Relaxed structures from a DFT study of these cases:
- N in place of one Ru atom in the top plane of the Ru(10-10) surface
- N in place of one Ru atom 0.7 Å below the Ru(10-10) surface
- N in place of one Ru atom 3.0 Å below the Ru(10-10) surface
- N in place of one Ru atom 4.6 Å below the Ru(10-10) surface

They can include metastable forms, forms that only their symmetry keeps from distorting, and reference structures, such as a clean host or a free molecule. Many lattices were held, and may come from another functional. Learned potentials proposed many of the starting structures, and made any amorphous part.

A slab (1 N and 59 Ru atoms), relaxed in rev-vdW-DF2 with the first 18 atoms held:
60
Lattice="8.127 0 0 0 8.5463 0 0 0 23.7" pbc="T T F"
Ru 1.355 1.068 5.5
Ru 4.064 1.068 5.5
Ru 6.772 1.068 5.5
Ru 1.355 5.341 5.5
Ru 4.064 5.341 5.5
Ru 6.772 5.341 5.5
Ru 0 3.205 6.282
Ru 2.709 3.205 6.282
Ru 5.418 3.205 6.282
Ru 0 7.478 6.282
Ru 2.709 7.478 6.282
Ru 5.418 7.478 6.282
Ru 0 1.068 7.846
Ru 2.709 1.068 7.846
Ru 5.418 1.068 7.846
Ru 0 5.341 7.846
Ru 2.709 5.341 7.846
Ru 5.418 5.341 7.846
Ru 1.354 3.203 8.597
Ru 4.061 3.203 8.597
Ru 6.773 3.205 8.595
Ru 1.356 7.478 8.599
Ru 4.059 7.48 8.598
Ru 6.775 7.479 8.592
Ru 1.352 1.063 10.191
Ru 4.066 1.07 10.186
Ru 6.773 1.074 10.18
Ru 1.356 5.347 10.183
Ru 4.063 5.339 10.177
Ru 6.776 5.338 10.176
Ru 5.417 3.206 10.947
Ru 5.42 7.478 10.946
Ru 2.709 3.2 10.953
Ru 8.125 3.202 10.958
Ru 2.725 7.479 10.962
Ru 8.115 7.482 10.971
Ru 5.414 1.069 12.538
Ru 0.001 5.348 12.535
Ru 2.715 5.34 12.536
Ru 5.417 5.341 12.531
Ru 2.714 1.063 12.554
Ru 8.109 1.059 12.564
Ru 1.348 3.212 13.283
Ru 4.068 3.21 13.312
Ru 6.768 3.219 13.311
Ru 1.337 7.478 13.308
Ru 4.094 7.477 13.303
Ru 6.76 7.468 13.267
Ru 1.377 1.108 14.84
Ru 4.073 1.079 14.834
Ru 6.739 5.327 14.809
Ru 4.091 5.36 14.829
Ru 1.375 5.289 14.863
Ru 6.671 1.034 14.99
Ru 0.001 3.192 15.53
Ru 5.409 3.242 15.538
Ru 2.695 7.457 15.498
Ru 2.712 3.191 15.553
Ru 0.06 7.43 15.56
N 7.055 8.518 16.459

A slab (1 N and 59 Ru atoms), relaxed in rev-vdW-DF2 with the first 18 atoms held:
60
Lattice="8.127 0 0 0 8.5463 0 0 0 23.7" pbc="T T F"
Ru 1.355 1.068 5.5
Ru 4.064 1.068 5.5
Ru 6.772 1.068 5.5
Ru 1.355 5.341 5.5
Ru 4.064 5.341 5.5
Ru 6.772 5.341 5.5
Ru 0 3.205 6.282
Ru 2.709 3.205 6.282
Ru 5.418 3.205 6.282
Ru 0 7.478 6.282
Ru 2.709 7.478 6.282
Ru 5.418 7.478 6.282
Ru 0 1.068 7.846
Ru 2.709 1.068 7.846
Ru 5.418 1.068 7.846
Ru 0 5.341 7.846
Ru 2.709 5.341 7.846
Ru 5.418 5.341 7.846
Ru 1.349 3.205 8.599
Ru 4.061 3.205 8.595
Ru 6.773 3.205 8.595
Ru 1.356 7.478 8.6
Ru 4.064 7.478 8.59
Ru 6.776 7.478 8.592
Ru 1.355 1.066 10.188
Ru 4.068 1.073 10.178
Ru 6.777 1.07 10.179
Ru 1.355 5.345 10.188
Ru 4.068 5.338 10.178
Ru 6.777 5.339 10.179
Ru 5.418 3.205 10.945
Ru 2.706 3.205 10.952
Ru 8.123 3.205 10.962
Ru 0.006 7.478 10.954
Ru 2.726 7.478 10.954
Ru 5.438 7.478 10.959
Ru 2.708 1.078 12.538
Ru 5.41 1.081 12.539
Ru 2.707 5.332 12.538
Ru 5.41 5.329 12.539
Ru 8.116 1.058 12.553
Ru 8.116 5.352 12.553
Ru 4.059 7.478 13.233
Ru 1.33 3.205 13.304
Ru 4.061 3.205 13.313
Ru 6.766 3.205 13.335
Ru 1.418 7.478 13.311
Ru 6.737 7.478 13.308
Ru 4.056 1.061 14.839
Ru 4.055 5.349 14.838
Ru 6.668 0.993 14.912
Ru 1.359 1.09 14.86
Ru 1.358 5.319 14.86
Ru 6.668 5.417 14.912
N 6.393 7.478 15.344
Ru 2.688 3.205 15.546
Ru 5.412 3.206 15.529
Ru 8.099 3.205 15.527
Ru 0.166 7.478 15.52
Ru 2.852 7.478 15.514

A slab (1 N and 59 Ru atoms), relaxed in rev-vdW-DF2 with the first 18 atoms held:
60
Lattice="8.127 0 0 0 8.5463 0 0 0 23.7" pbc="T T F"
Ru 1.355 1.068 5.5
Ru 4.064 1.068 5.5
Ru 6.772 1.068 5.5
Ru 1.355 5.341 5.5
Ru 4.064 5.341 5.5
Ru 6.772 5.341 5.5
Ru 0 3.205 6.282
Ru 2.709 3.205 6.282
Ru 5.418 3.205 6.282
Ru 0 7.478 6.282
Ru 2.709 7.478 6.282
Ru 5.418 7.478 6.282
Ru 0 1.068 7.846
Ru 2.709 1.068 7.846
Ru 5.418 1.068 7.846
Ru 0 5.341 7.846
Ru 2.709 5.341 7.846
Ru 5.418 5.341 7.846
Ru 1.354 3.205 8.599
Ru 4.063 3.203 8.598
Ru 6.773 3.203 8.598
Ru 1.354 7.479 8.597
Ru 4.061 7.479 8.595
Ru 6.775 7.479 8.595
Ru 1.354 1.058 10.186
Ru 4.067 1.073 10.191
Ru 6.768 1.073 10.191
Ru 1.354 5.346 10.182
Ru 4.065 5.338 10.179
Ru 6.771 5.338 10.179
Ru 2.711 3.207 10.948
Ru 8.125 3.207 10.947
Ru 5.418 3.201 10.954
Ru 2.722 7.479 10.964
Ru 5.418 7.476 10.958
Ru 8.114 7.48 10.964
Ru 2.714 1.078 12.538
Ru 5.417 1.068 12.549
Ru 8.12 1.078 12.538
Ru 2.719 5.347 12.538
Ru 5.417 5.316 12.546
Ru 8.115 5.347 12.538
Ru 1.354 3.198 13.282
Ru 4.066 3.2 13.328
Ru 6.769 3.2 13.327
Ru 1.353 7.479 13.301
Ru 4.078 7.478 13.279
Ru 6.756 7.478 13.279
Ru 1.354 5.318 14.846
Ru 4.086 5.354 14.836
Ru 6.749 5.353 14.836
Ru 1.353 1.12 14.851
Ru 4.056 0.916 14.956
Ru 6.777 0.916 14.957
Ru 0.054 3.245 15.533
Ru 2.654 3.245 15.533
Ru 5.417 3.276 15.537
Ru 0.052 7.464 15.516
Ru 2.654 7.464 15.516
N 5.417 1.452 16.201

A slab (1 N and 59 Ru atoms), relaxed in rev-vdW-DF2 with the first 18 atoms held:
60
Lattice="8.127 0 0 0 8.5463 0 0 0 23.7" pbc="T T F"
Ru 1.355 1.068 5.5
Ru 4.064 1.068 5.5
Ru 6.772 1.068 5.5
Ru 1.355 5.341 5.5
Ru 4.064 5.341 5.5
Ru 6.772 5.341 5.5
Ru 0 3.205 6.282
Ru 2.709 3.205 6.282
Ru 5.418 3.205 6.282
Ru 0 7.478 6.282
Ru 2.709 7.478 6.282
Ru 5.418 7.478 6.282
Ru 0 1.068 7.846
Ru 2.709 1.068 7.846
Ru 5.418 1.068 7.846
Ru 0 5.341 7.846
Ru 2.709 5.341 7.846
Ru 5.418 5.341 7.846
Ru 1.355 3.204 8.593
Ru 4.064 3.202 8.601
Ru 6.772 3.204 8.602
Ru 1.355 7.478 8.593
Ru 4.064 7.48 8.601
Ru 6.772 7.478 8.601
Ru 1.362 1.067 10.178
Ru 4.056 1.068 10.207
Ru 6.785 1.067 10.196
Ru 1.353 5.341 10.177
Ru 4.057 5.341 10.184
Ru 6.773 5.341 10.191
Ru 0.004 3.207 10.945
Ru 5.413 3.213 10.944
Ru 0.004 7.474 10.944
Ru 5.413 7.468 10.943
Ru 2.702 3.208 10.954
Ru 2.702 7.472 10.954
Ru 0.005 1.067 12.535
Ru 2.724 1.066 12.521
Ru 5.423 1.067 12.503
Ru 0.022 5.34 12.549
Ru 5.402 5.34 12.544
Ru 2.694 5.34 12.57
Ru 1.338 3.169 13.334
Ru 4.054 3.219 13.31
Ru 6.773 3.22 13.29
Ru 1.338 7.511 13.334
Ru 4.054 7.459 13.31
Ru 6.773 7.46 13.29
Ru 4.222 1.065 14.827
Ru 6.789 1.066 14.826
Ru 1.405 5.34 14.871
Ru 4.003 5.339 14.883
Ru 6.805 5.339 14.871
Ru 2.603 2.957 15.511
Ru 8.078 3.214 15.503
Ru 8.078 7.464 15.503
Ru 2.602 7.721 15.511
Ru 5.439 3.268 15.554
Ru 5.439 7.411 15.554
N 2.627 1.066 15.984

A slab (1 N and 59 Ru atoms), relaxed in rev-vdW-DF2 with the first 18 atoms held:
60
Lattice="8.127 0 0 0 8.5463 0 0 0 23.7" pbc="T T F"
Ru 1.355 1.068 5.5
Ru 4.064 1.068 5.5
Ru 6.772 1.068 5.5
Ru 1.355 5.341 5.5
Ru 4.064 5.341 5.5
Ru 6.772 5.341 5.5
Ru 0 3.205 6.282
Ru 2.709 3.205 6.282
Ru 5.418 3.205 6.282
Ru 0 7.478 6.282
Ru 2.709 7.478 6.282
Ru 5.418 7.478 6.282
Ru 0 1.068 7.846
Ru 2.709 1.068 7.846
Ru 5.418 1.068 7.846
Ru 0 5.341 7.846
Ru 2.709 5.341 7.846
Ru 5.418 5.341 7.846
Ru 1.354 3.207 8.591
Ru 4.064 3.203 8.6
Ru 6.772 3.203 8.6
Ru 1.354 7.477 8.589
Ru 4.062 7.479 8.6
Ru 6.774 7.479 8.6
Ru 1.355 1.067 10.176
Ru 4.049 1.07 10.199
Ru 6.787 1.071 10.199
Ru 1.355 5.348 10.18
Ru 4.059 5.342 10.185
Ru 6.778 5.342 10.185
Ru 5.418 3.213 10.927
Ru 5.418 7.468 10.936
Ru 0.012 3.21 10.956
Ru 2.698 3.21 10.956
Ru 0.007 7.474 10.952
Ru 2.703 7.474 10.952
Ru 0.003 1.075 12.532
Ru 2.707 1.076 12.532
Ru 5.419 1.064 12.517
Ru 5.418 5.343 12.53
Ru 0.024 5.333 12.58
Ru 2.687 5.333 12.58
Ru 4.064 3.215 13.274
Ru 6.774 3.215 13.274
Ru 1.354 7.544 13.345
Ru 4.054 7.473 13.281
Ru 6.783 7.472 13.281
Ru 1.355 3.181 13.352
Ru 4.095 1.065 14.827
Ru 6.742 1.065 14.827
Ru 1.355 5.351 14.933
Ru 4.082 5.37 14.858
Ru 6.755 5.37 14.858
Ru 5.419 3.217 15.535
Ru 2.744 7.504 15.492
Ru 5.419 7.461 15.549
Ru 8.093 7.504 15.492
Ru 2.84 3.16 15.56
Ru 7.999 3.159 15.56
N 1.355 3.972 16.382

A slab (1 N and 59 Ru atoms), relaxed in rev-vdW-DF2 with the first 18 atoms held:
60
Lattice="8.127 0 0 0 8.5463 0 0 0 23.7" pbc="T T F"
Ru 1.355 1.068 5.5
Ru 4.064 1.068 5.5
Ru 6.772 1.068 5.5
Ru 1.355 5.341 5.5
Ru 4.064 5.341 5.5
Ru 6.772 5.341 5.5
Ru 0 3.205 6.282
Ru 2.709 3.205 6.282
Ru 5.418 3.205 6.282
Ru 0 7.478 6.282
Ru 2.709 7.478 6.282
Ru 5.418 7.478 6.282
Ru 0 1.068 7.846
Ru 2.709 1.068 7.846
Ru 5.418 1.068 7.846
Ru 0 5.341 7.846
Ru 2.709 5.341 7.846
Ru 5.418 5.341 7.846
Ru 1.354 3.217 8.557
Ru 4.057 3.209 8.613
Ru 6.776 3.208 8.608
Ru 1.355 7.47 8.58
Ru 4.066 7.472 8.593
Ru 6.77 7.475 8.588
Ru 1.327 1.024 10.11
Ru 4.085 1.052 10.17
Ru 6.737 1.053 10.172
Ru 1.345 5.359 10.184
Ru 4.067 5.368 10.187
Ru 6.763 5.369 10.19
Ru 2.735 3.209 10.949
Ru 8.058 3.215 10.934
Ru 5.415 3.21 10.967
Ru 2.705 7.455 10.969
Ru 5.423 7.486 10.974
Ru 8.119 7.475 10.975
N 1.288 2.044 11.812
Ru 5.441 5.355 12.55
Ru 2.801 1.039 12.624
Ru 5.435 1.063 12.554
Ru 0.008 5.369 12.551
Ru 2.709 5.362 12.564
Ru 6.784 3.212 13.321
Ru 1.335 7.494 13.32
Ru 4.09 7.471 13.336
Ru 6.819 7.5 13.296
Ru 1.336 3.208 13.402
Ru 4.122 3.229 13.354
Ru 1.359 1.051 14.943
Ru 4.09 1.07 14.873
Ru 6.822 1.063 14.851
Ru 1.375 5.39 14.871
Ru 4.077 5.36 14.892
Ru 6.778 5.36 14.854
Ru 0.008 3.241 15.545
Ru 2.704 3.213 15.564
Ru 5.446 3.204 15.565
Ru 0.006 7.471 15.557
Ru 2.726 7.505 15.59
Ru 5.444 7.492 15.57

A slab (1 N and 59 Ru atoms), relaxed in rev-vdW-DF2 with the first 18 atoms held:
60
Lattice="8.127 0 0 0 8.5463 0 0 0 23.7" pbc="T T F"
Ru 1.355 1.068 5.5
Ru 4.064 1.068 5.5
Ru 6.772 1.068 5.5
Ru 1.355 5.341 5.5
Ru 4.064 5.341 5.5
Ru 6.772 5.341 5.5
Ru 0 3.205 6.282
Ru 2.709 3.205 6.282
Ru 5.418 3.205 6.282
Ru 0 7.478 6.282
Ru 2.709 7.478 6.282
Ru 5.418 7.478 6.282
Ru 0 1.068 7.846
Ru 2.709 1.068 7.846
Ru 5.418 1.068 7.846
Ru 0 5.341 7.846
Ru 2.709 5.341 7.846
Ru 5.418 5.341 7.846
Ru 1.353 3.202 8.602
Ru 4.063 3.217 8.596
Ru 6.774 3.202 8.602
Ru 1.357 7.455 8.573
Ru 4.064 7.478 8.592
Ru 6.77 7.455 8.573
Ru 1.381 1.071 10.169
Ru 4.063 1.069 10.177
Ru 6.746 1.071 10.169
Ru 4.064 5.331 10.172
Ru 1.34 5.351 10.191
Ru 6.788 5.351 10.191
Ru 2.751 7.457 10.945
Ru 5.376 7.457 10.946
Ru 2.705 3.208 10.957
Ru 5.422 3.208 10.957
Ru 0 3.264 10.957
N 0 8.508 10.967
Ru 2.718 1.074 12.545
Ru 5.408 1.074 12.545
Ru 0 5.347 12.522
Ru 2.703 5.351 12.537
Ru 5.424 5.351 12.537
Ru 0 1.073 12.575
Ru 1.35 3.204 13.306
Ru 4.063 3.217 13.309
Ru 6.777 3.204 13.306
Ru 1.37 7.457 13.311
Ru 4.063 7.479 13.305
Ru 6.756 7.457 13.312
Ru 1.355 1.075 14.858
Ru 4.063 1.082 14.862
Ru 6.772 1.074 14.858
Ru 1.349 5.333 14.866
Ru 4.063 5.328 14.862
Ru 6.777 5.332 14.866
Ru 0 3.214 15.548
Ru 0 7.489 15.535
Ru 2.691 7.474 15.505
Ru 5.435 7.474 15.505
Ru 2.707 3.207 15.555
Ru 5.419 3.207 15.555

A slab (1 N and 59 Ru atoms), relaxed in rev-vdW-DF2 with the first 18 atoms held:
60
Lattice="8.127 0 0 0 8.5463 0 0 0 23.7" pbc="T T F"
Ru 1.355 1.068 5.5
Ru 4.064 1.068 5.5
Ru 6.772 1.068 5.5
Ru 1.355 5.341 5.5
Ru 4.064 5.341 5.5
Ru 6.772 5.341 5.5
Ru 0 3.205 6.282
Ru 2.709 3.205 6.282
Ru 5.418 3.205 6.282
Ru 0 7.478 6.282
Ru 2.709 7.478 6.282
Ru 5.418 7.478 6.282
Ru 0 1.068 7.846
Ru 2.709 1.068 7.846
Ru 5.418 1.068 7.846
Ru 0 5.341 7.846
Ru 2.709 5.341 7.846
Ru 5.418 5.341 7.846
Ru 1.346 7.495 8.548
Ru 1.35 3.189 8.586
Ru 4.065 3.201 8.59
Ru 6.774 3.203 8.604
Ru 4.068 7.482 8.602
Ru 6.786 7.487 8.601
Ru 1.33 5.342 10.114
Ru 1.336 1.085 10.181
Ru 4.074 1.091 10.175
Ru 6.8 1.069 10.197
Ru 4.094 5.329 10.161
Ru 6.772 5.337 10.18
Ru 2.701 3.201 10.95
Ru 2.793 7.524 10.888
Ru 5.429 3.211 10.963
Ru 8.116 3.193 10.956
Ru 5.42 7.492 10.953
N 1.259 6.561 11.689
Ru 2.683 1.109 12.541
Ru 5.412 1.08 12.532
Ru 8.104 1.091 12.533
Ru 5.402 5.344 12.546
Ru 8.053 5.343 12.57
Ru 2.703 5.359 12.553
Ru 1.329 3.208 13.327
Ru 4.052 3.197 13.312
Ru 6.748 3.196 13.321
Ru 4.082 7.51 13.329
Ru 6.722 7.511 13.328
Ru 1.297 7.541 13.402
Ru 1.341 1.107 14.886
Ru 4.051 1.093 14.875
Ru 6.756 1.092 14.888
Ru 1.336 5.338 14.922
Ru 4.038 5.343 14.852
Ru 6.763 5.341 14.866
Ru 2.69 7.494 15.548
Ru 5.414 7.488 15.529
Ru 2.694 3.22 15.57
Ru 5.4 3.215 15.569
Ru 8.109 3.215 15.575
Ru 8.109 7.495 15.565
